Relaxed crystal structures

Zn2MnSnO6 (R-3m), relaxed in r2SCAN+U+rVV10:
{"group": "R-3m", "cell": {"a": 3.177, "c": 39.827}, "sites": [["Zn", "6c", 0, 0, 0.2563], ["Mn", "3a", 0, 0, 0], ["Sn", "3b", 0, 0, 0.5], ["O", "6c", 0, 0, 0.1913], ["O", "6c", 0, 0, 0.3112], ["O", "6c", 0, 0, 0.4169]]}

Zn2MnSnO6 (R3), relaxed in r2SCAN+U+rVV10:
{"group": "R3", "cell": {"a": 5.13, "c": 13.77}, "sites": [["Zn", "3a", 0, 0, 0.365], ["Zn", "3a", 0, 0, 0.6344], ["Mn", "3a", 0, 0, 0.154], ["Sn", "3a", 0, 0, 0.8475], ["O", "9b", 0.2909, -0.0014, 0.2436], ["O", "9b", 0.6682, 0.9663, 0.7508]]}

Zn2MnSnO6 (R3), relaxed in r2SCAN+U+rVV10:
{"group": "R3", "cell": {"a": 5.133, "c": 13.519}, "sites": [["Zn", "3a", 0, 0, 0.286], ["Zn", "3a", 0, 0, 0.7823], ["Mn", "3a", 0, 0, 0.0003], ["Sn", "3a", 0, 0, 0.5044], ["O", "9b", 0.0369, 0.3348, 0.0724], ["O", "9b", 0.6332, 0.951, 0.5773]]}

Zn2MnSnO6 (C2), relaxed in r2SCAN+U+rVV10:
{"group": "C2", "cell": {"a": 25.123, "b": 8.411, "c": 8.488, "beta": 90.63}, "sites": [["Zn", "2b", 0, 0.25, 0.5], ["Zn", "2a", 0, 0.7453, 0], ["Zn", "4c", 0.0877, 0.0068, 0.7549], ["Zn", "4c", 0.0863, 0.5019, 0.2628], ["Zn", "4c", 0.1712, 0.252, -0.007], ["Zn", "4c", 0.1736, 0.7502, 0.4968], ["Zn", "4c", 0.2524, -0.0025, 0.2504], ["Zn", "4c", 0.0381, 0.1193, 0.1287], ["Zn", "4c", 0.039, 0.8877, 0.3732], ["Sn", "4c", 0.0481, 0.3788, 0.8821], ["Sn", "4c", 0.0489, 0.6377, 0.6275], ["Sn", "4c", 0.1302, 0.1319, 0.371], ["Sn", "4c", 0.1246, 0.8606, 0.1135], ["Mn", "4c", 0.1325, 0.3765, 0.6242], ["Mn", "4c", 0.2097, 0.6162, 0.1202], ["Mn", "4c", 0.212, 0.1173, 0.6306], ["Mn", "4c", 0.2109, 0.8669, 0.8692], ["O", "4c", 0.051, 0.3849, 0.6325], ["O", "4c", 0.0478, 0.126, 0.368], ["O", "4c", 0.0457, 0.8785, 0.1292], ["O", "4c", 0.0442, 0.6172, 0.8636], ["O", "4c", 0.0435, 0.8753, 0.6182], ["O", "4c", 0.0421, 0.1381, 0.8853], ["O", "4c", 0.136, 0.8775, 0.8801], ["O", "4c", 0.1335, 0.1414, 0.6185], ["O", "4c", 0.0381, 0.3749, 0.1212], ["O", "4c", 0.0364, 0.6335, 0.3859], ["O", "4c", 0.1279, 0.3676, 0.4025], ["O", "4c", 0.1356, 0.6221, 0.1309], ["O", "4c", 0.2146, 0.3971, 0.1149], ["O", "4c", 0.2135, 0.1028, 0.8607], ["O", "4c", 0.1273, 0.3681, 0.8469], ["O", "4c", 0.1296, 0.1136, 0.132], ["O", "4c", 0.2074, 0.8918, 0.6516], ["O", "4c", 0.2159, 0.6318, 0.3437], ["O", "4c", 0.126, 0.8843, 0.3596], ["O", "4c", 0.1291, 0.5986, 0.6114], ["O", "4c", 0.2086, 0.8527, 0.1043], ["O", "4c", 0.2105, 0.106, 0.4108], ["O", "4c", 0.2047, 0.3454, 0.6359], ["O", "4c", 0.2165, 0.6468, 0.8953]]}

Zn2MnSnO6 (C2), relaxed in r2SCAN+U+rVV10:
{"group": "C2", "cell": {"a": 25.206, "b": 8.552, "c": 8.313, "beta": 89.9}, "sites": [["Zn", "2b", 0, 0.25, 0.5], ["Zn", "2a", 0, 0.7397, 0], ["Zn", "4c", 0.0843, 0.0152, 0.7508], ["Zn", "4c", 0.0838, 0.4924, 0.25], ["Zn", "4c", 0.1673, 0.2499, -0.0024], ["Zn", "4c", 0.1692, 0.7583, 0.4816], ["Zn", "4c", 0.2459, -0.0132, 0.2512], ["Zn", "4c", 0.04, 0.1252, 0.1266], ["Zn", "4c", 0.0401, 0.894, 0.3775], ["Mn", "4c", 0.0428, 0.3755, 0.8808], ["Sn", "4c", 0.0449, 0.6392, 0.6352], ["Mn", "4c", 0.1276, 0.1296, 0.3719], ["Sn", "4c", 0.1222, 0.8625, 0.1172], ["Sn", "4c", 0.1313, 0.3832, 0.6236], ["Mn", "4c", 0.2083, 0.611, 0.1285], ["Mn", "4c", 0.2117, 0.1204, 0.6163], ["Sn", "4c", 0.2106, 0.8525, 0.8533], ["O", "4c", 0.0454, 0.3868, 0.6442], ["O", "4c", 0.0511, 0.1279, 0.3733], ["O", "4c", 0.0435, 0.8825, 0.1269], ["O", "4c", 0.0427, 0.5973, 0.8725], ["O", "4c", 0.0407, 0.8737, 0.6243], ["O", "4c", 0.0399, 0.1541, 0.8777], ["O", "4c", 0.1306, 0.883, 0.8787], ["O", "4c", 0.1329, 0.1339, 0.6047], ["O", "4c", 0.0356, 0.3736, 0.1074], ["O", "4c", 0.038, 0.6327, 0.3849], ["O", "4c", 0.1242, 0.347, 0.3822], ["O", "4c", 0.1344, 0.628, 0.1434], ["O", "4c", 0.2105, 0.3956, 0.1181], ["O", "4c", 0.2141, 0.1066, 0.8555], ["O", "4c", 0.1169, 0.3629, 0.8654], ["O", "4c", 0.1272, 0.1124, 0.1439], ["O", "4c", 0.2078, 0.8994, 0.6194], ["O", "4c", 0.2154, 0.6233, 0.3566], ["O", "4c", 0.1238, 0.9018, 0.3627], ["O", "4c", 0.125, 0.6161, 0.6071], ["O", "4c", 0.2053, 0.8423, 0.1108], ["O", "4c", 0.2039, 0.1202, 0.392], ["O", "4c", 0.2086, 0.3412, 0.6396], ["O", "4c", 0.2151, 0.6224, 0.8962]]}

Zn2MnSnO6 (P1), relaxed in r2SCAN+U+rVV10:
{"group": "P1", "cell": {"a": 6.125, "b": 5.837, "c": 28.548, "alpha": 92.35, "beta": 89.89, "gamma": 121.51}, "sites": [["Zn", "1a", 0.01, 0.02, 0.061], ["Zn", "1a", 0.3437, 0.6887, 0.0959], ["Zn", "1a", 0.3507, 0.2054, 0.1627], ["Zn", "1a", 0.8531, 0.2055, 0.1628], ["Zn", "1a", 0.3556, 0.7133, 0.2275], ["Zn", "1a", 0.7032, 0.4097, 0.2651], ["Zn", "1a", 0.7071, 0.9179, 0.33], ["Zn", "1a", 0.2072, 0.9182, 0.33], ["Zn", "1a", 0.7116, 0.427, 0.3949], ["Zn", "1a", 0.06, 0.1271, 0.4324], ["Zn", "1a", 0.0637, 0.6374, 0.4979], ["Zn", "1a", 0.5646, 0.6369, 0.4976], ["Zn", "1a", 0.0793, 0.1584, 0.5611], ["Zn", "1a", 0.4002, 0.839, 0.6007], ["Zn", "1a", 0.9317, 0.8763, 0.6519], ["Zn", "1a", 0.9522, 0.3955, 0.6712], ["Mn", "1a", 0.6698, 0.3403, 0.0798], ["Mn", "1a", 0.8511, 0.704, 0.1629], ["Mn", "1a", 0.0291, 0.061, 0.2465], ["Mn", "1a", 0.2071, 0.418, 0.33], ["Mn", "1a", 0.3847, 0.7748, 0.4136], ["Mn", "1a", 0.5624, 0.1325, 0.4966], ["Mn", "1a", 0.737, 0.4829, 0.5802], ["Mn", "1a", 0.4393, 0.3897, 0.6655], ["Sn", "1a", 0.4592, 0.9088, 0.7422], ["Sn", "1a", 0.9497, 0.9008, 0.7501], ["Sn", "1a", 0.4673, 0.4316, 0.8283], ["Sn", "1a", 0.9649, 0.4268, 0.8276], ["Sn", "1a", 0.4772, 0.9532, 0.9107], ["Sn", "1a", 0.9763, 0.9505, 0.9094], ["Sn", "1a", 0.484, 0.4732, -0.0084], ["Sn", "1a", -0.0106, 0.4735, -0.0084], ["O", "1a", 0.3705, 0.2008, 0.0431], ["O", "1a", 0.8299, 0.2004, 0.043], ["O", "1a", 0.8205, 0.6422, 0.0332], ["O", "1a", 0.3268, 0.6546, 0.0278], ["O", "1a", 0.9798, 0.5388, 0.1203], ["O", "1a", 0.558, 0.5394, 0.1204], ["O", "1a", 0.5293, 0.0595, 0.119], ["O", "1a", 0.0059, 0.0126, 0.128], ["O", "1a", 0.7247, 0.8752, 0.2061], ["O", "1a", 0.1478, 0.8745, 0.206], ["O", "1a", 0.1715, 0.3454, 0.2052], ["O", "1a", 0.6932, 0.3891, 0.1978], ["O", "1a", 0.3338, 0.2481, 0.2872], ["O", "1a", 0.9114, 0.2488, 0.2873], ["O", "1a", 0.8868, 0.7767, 0.2879], ["O", "1a", 0.3631, 0.729, 0.2948], ["O", "1a", 0.0807, 0.5883, 0.3731], ["O", "1a", 0.5025, 0.5873, 0.3731], ["O", "1a", 0.5274, 0.0594, 0.3724], ["O", "1a", 0.0511, 0.107, 0.3654], ["O", "1a", 0.69, 0.9625, 0.4541], ["O", "1a", 0.2673, 0.9638, 0.4541], ["O", "1a", 0.2428, 0.4933, 0.4556], ["O", "1a", 0.7227, 0.4482, 0.4622], ["O", "1a", 0.4349, 0.3, 0.5385], ["O", "1a", 0.8545, 0.2977, 0.5401], ["O", "1a", 0.8818, 0.7792, 0.5414], ["O", "1a", 0.408, 0.8267, 0.5329], ["O", "1a", 0.0383, 0.6478, 0.6165], ["O", "1a", 0.5871, 0.6481, 0.6182], ["O", "1a", 0.5817, 0.214, 0.627], ["O", "1a", 0.1313, 0.2238, 0.6291], ["O", "1a", 0.769, 0.5804, 0.6989], ["O", "1a", 0.3131, 0.5822, 0.6964], ["O", "1a", 0.8004, 0.0716, 0.7099], ["O", "1a", 0.2789, 0.0742, 0.7077], ["O", "1a", 0.1232, 0.2385, 0.7939], ["O", "1a", 0.6227, 0.2449, 0.7913], ["O", "1a", 0.1264, 0.7327, 0.7796], ["O", "1a", 0.6164, 0.7469, 0.784], ["O", "1a", 0.3056, 0.6138, 0.8644], ["O", "1a", 0.8134, 0.6202, 0.8625], ["O", "1a", 0.3126, 0.1207, 0.8748], ["O", "1a", 0.8094, 0.1195, 0.8748], ["O", "1a", 0.1367, 0.2725, 0.9576], ["O", "1a", 0.6487, 0.2961, 0.9552], ["O", "1a", 0.142, 0.7857, 0.9462], ["O", "1a", 0.6441, 0.784, 0.9459]]}

Zn2MnSnO6 (Imma), relaxed in r2SCAN+U+rVV10:
{"group": "Imma", "cell": {"a": 17.975, "b": 6.107, "c": 8.236}, "sites": [["Zn", "4a", 0, 0, 0], ["Zn", "4e", 0, 0.25, 0.3723], ["Zn", "8i", 0.3417, 0.25, 0.373], ["Sn", "8f", 0.3269, 0, 0], ["Mn", "8i", 0.0816, 0.25, 0.7525], ["O", "8h", 0, 0.5382, 0.2571], ["O", "16j", 0.3487, 0.5207, 0.2426], ["O", "8i", 0.0898, 0.25, 0.5142], ["O", "8i", 0.2439, 0.25, 0.4717], ["O", "8i", 0.4237, 0.25, 0.5235]]}

Zn2MnSnO6 (P-1), relaxed in r2SCAN+U+rVV10:
{"group": "P-1", "cell": {"a": 6.107, "b": 5.86, "c": 29.041, "alpha": 84.39, "beta": 90, "gamma": 121.41}, "sites": [["Zn", "2i", 0.0652, 0.1375, 0.8167], ["Zn", "2i", 0.3842, 0.7705, 0.8521], ["Zn", "2i", 0.3607, 0.2238, 0.9173], ["Zn", "2i", 0.8629, 0.2239, 0.9175], ["Zn", "2i", 0.3345, 0.6691, 0.9816], ["Zn", "2i", 0.6373, 0.7817, 0.6005], ["Zn", "2i", 0.9791, 0.4599, 0.5654], ["Zn", "1b", 0, 0, 0.5], ["Zn", "1f", 0.5, 0, 0.5], ["Mn", "1a", 0, 0, 0], ["Mn", "2i", 0.8609, 0.7225, 0.9174], ["Mn", "2i", 0.7191, 0.4382, 0.8352], ["Mn", "2i", 0.303, 0.106, 0.5823], ["Mn", "1h", 0.5, 0.5, 0.5], ["Sn", "2i", 0.572, 0.6548, 0.7491], ["Sn", "2i", 0.0827, 0.6641, 0.7478], ["Sn", "2i", 0.6087, 0.2162, 0.6696], ["Sn", "2i", 0.0989, 0.2085, 0.6683], ["O", "2i", 0.2489, 0.5014, 0.7127], ["O", "2i", 0.7592, 0.5254, 0.7108], ["O", "2i", 0.435, 0.3327, 0.7989], ["O", "2i", 0.897, 0.3373, 0.7977], ["O", "2i", 0.89, 0.7839, 0.7899], ["O", "2i", 0.3982, 0.8006, 0.7849], ["O", "2i", 0.5865, 0.5967, 0.8755], ["O", "2i", 0.0096, 0.5966, 0.8754], ["O", "2i", 0.5616, 0.1215, 0.8737], ["O", "2i", 0.031, 0.0629, 0.8829], ["O", "2i", 0.7138, 0.853, 0.9599], ["O", "2i", 0.1392, 0.8532, 0.9598], ["O", "2i", 0.1614, 0.323, 0.9595], ["O", "2i", 0.6882, 0.3769, 0.9518], ["O", "2i", 0.7516, 1.0068, 0.7047], ["O", "2i", 0.2607, 0.0283, 0.7066], ["O", "2i", 0.9948, 0.9522, 0.6186], ["O", "2i", 0.456, 0.9552, 0.6197], ["O", "2i", 0.444, 0.392, 0.6274], ["O", "2i", 0.949, 0.4019, 0.6325], ["O", "2i", 0.1965, 0.3175, 0.542], ["O", "2i", 0.6204, 0.3173, 0.5421], ["O", "2i", 0.1709, 0.8401, 0.5438], ["O", "2i", 0.6489, 0.7981, 0.5341]]}

Zn2MnO4 (Imma), relaxed in r2SCAN+U+rVV10:
{"group": "Imma", "cell": {"a": 5.822, "b": 5.789, "c": 8.546}, "sites": [["Zn", "4a", 0, 0, 0], ["Zn", "4e", 0, 0.25, 0.3919], ["Mn", "4d", 0.25, 0.25, 0.75], ["O", "8h", 0, 0.5285, 0.2519], ["O", "8i", 0.2618, 0.25, 0.5296]]}

Zn2MnSnO6 (P2221), relaxed in r2SCAN+U+rVV10:
{"group": "P222_1", "cell": {"a": 18.038, "b": 6.136, "c": 8.111}, "sites": [["Zn", "2a", 0.9248, 0, 0], ["Zn", "2c", 0, 0.7523, 0.25], ["Zn", "4e", 0.9174, 0.2468, 0.3662], ["Zn", "4e", 0.2389, 0.2521, 0.3674], ["Zn", "4e", 0.5768, 0.2492, 0.3663], ["Mn", "2b", 0.9197, 0.5, 0], ["Mn", "4e", 0.1638, 0.749, 0.2547], ["Mn", "2d", 0.5, 0.7495, 0.25], ["Sn", "2a", 0.2553, 0, 0], ["Sn", "2b", 0.2571, 0.5, 0], ["Sn", "2a", 0.5947, 0, 0], ["Sn", "2b", 0.5949, 0.5, 0], ["O", "4e", 0.2361, 0.5254, 0.2446], ["O", "4e", 0.2345, 0.9749, 0.2472], ["O", "4e", 0.3355, 0.2497, 0.47], ["O", "4e", 0.1543, 0.2682, 0.5148], ["O", "4e", 0.5736, 0.5254, 0.2454], ["O", "4e", 0.5735, 0.9737, 0.2452], ["O", "4e", 0.6737, 0.2479, 0.4694], ["O", "4e", 0.4894, 0.2502, 0.5147], ["O", "4e", 0.9128, 0.5218, 0.2346], ["O", "4e", 0.9133, 0.9652, 0.2506], ["O", "4e", 0.8277, 0.2519, 0.5149], ["O", "4e", 0.0091, 0.275, 0.4928]]}

Zn2MnSnO6 (Pc), relaxed in r2SCAN+U+rVV10:
{"group": "Pc", "cell": {"a": 14.753, "b": 5.852, "c": 10.319, "beta": 103.5}, "sites": [["Zn", "2a", 0.126, 0.7697, 0.042], ["Zn", "2a", 0.1959, 0.7495, 0.4004], ["Zn", "2a", 0.3287, 0.257, 0.4476], ["Zn", "2a", 0.3294, 0.4974, 0.6966], ["Zn", "2a", 0.4569, 0.7492, 0.4927], ["Zn", "2a", 0.5332, 0.7568, 0.8449], ["Zn", "2a", 0.6757, 0.2771, 0.8972], ["Zn", "2a", 0.6387, 0.4972, 0.1367], ["Mn", "2a", 0.1611, 0.2601, 0.2251], ["Mn", "2a", 0.3269, -0.0056, 0.6972], ["Mn", "2a", 0.4945, 0.236, 0.6743], ["Mn", "2a", 0.6643, -0.0037, 0.1376], ["Sn", "2a", 0.9866, 0.3059, 0.995], ["Sn", "2a", 0.9862, 0.0025, 0.2509], ["Sn", "2a", 0.8179, 0.8036, 0.9433], ["Sn", "2a", 0.8328, 0.5054, 0.1943], ["O", "2a", 0.0728, 0.0401, 0.1171], ["O", "2a", 0.0894, 0.4851, 0.1139], ["O", "2a", 0.0861, 0.7696, 0.8474], ["O", "2a", 0.061, 0.7484, 0.3577], ["O", "2a", 0.2429, 0.016, 0.3137], ["O", "2a", 0.2392, 0.4763, 0.326], ["O", "2a", 0.2444, 0.2327, 0.1002], ["O", "2a", 0.2597, 0.7705, 0.0953], ["O", "2a", 0.4102, 0.0075, 0.5797], ["O", "2a", 0.4211, 0.4669, 0.5702], ["O", "2a", 0.4129, 0.7787, 0.2949], ["O", "2a", 0.3984, 0.7635, 0.801], ["O", "2a", 0.5838, 0.0138, 0.7614], ["O", "2a", 0.5689, 0.4622, 0.7803], ["O", "2a", 0.5729, 0.2197, 0.5464], ["O", "2a", 0.5921, 0.7705, 0.539], ["O", "2a", 0.7321, 0.0132, 0.0066], ["O", "2a", 0.7489, 0.5281, 1.0077], ["O", "2a", 0.7455, 0.7613, 0.746], ["O", "2a", 0.7334, 0.7404, 0.2355], ["O", "2a", 0.9099, 0.0313, 0.8924], ["O", "2a", 0.9005, 0.5427, 0.886], ["O", "2a", 0.9057, 0.7617, 0.131], ["O", "2a", 0.9136, 0.259, 0.1375]]}

Zn2MnSnO6 (P-31c), relaxed in r2SCAN+U+rVV10:
{"group": "P-31c", "cell": {"a": 5.135, "c": 9.255}, "sites": [["Zn", "4f", "1/3", "2/3", 0.5514], ["Mn", "2c", "1/3", "2/3", 0.25], ["Sn", "2a", 0, 0, 0.25], ["O", "12i", 0.0412, 0.3596, 0.1305]]}

Zn2MnSnO6 (P-31c), relaxed in r2SCAN+U+rVV10:
{"group": "P-31c", "cell": {"a": 5.131, "c": 9.49}, "sites": [["Zn", "4f", "1/3", "2/3", 0.5714], ["Sn", "2c", "1/3", "2/3", 0.25], ["Mn", "2a", 0, 0, 0.25], ["O", "12i", 0.0195, 0.3179, 0.1333]]}
